Relaxed structures from a DFT study of the gas-phase oxidative addition PtCl2(CO)2 + SiH2Cl2 → Pt(SiH2Cl)Cl3(CO)2

They can include metastable forms and fragments. Learned potentials proposed many of the starting structures.

A free molecule (2 C, 4 Cl, 2 H, 2 O, 1 Pt and 1 Si atoms, singlet), relaxed in ωB97X-D3(BJ):
12
pbc="F F F"
Pt -0.052 -0.252 -0.35
C -1.599 -0.798 0.661
O -2.499 -1.108 1.258
C -0.473 -1.767 -2.33
O -0.457 -2.338 -3.296
Cl -1.326 1.41 -1.319
Cl 1.846 0.573 -1.334
Cl 1.16 -1.913 0.697
Si 0.861 1.328 1.127
H 0.814 2.667 0.531
H 2.16 0.866 1.626
Cl -0.436 1.332 2.728
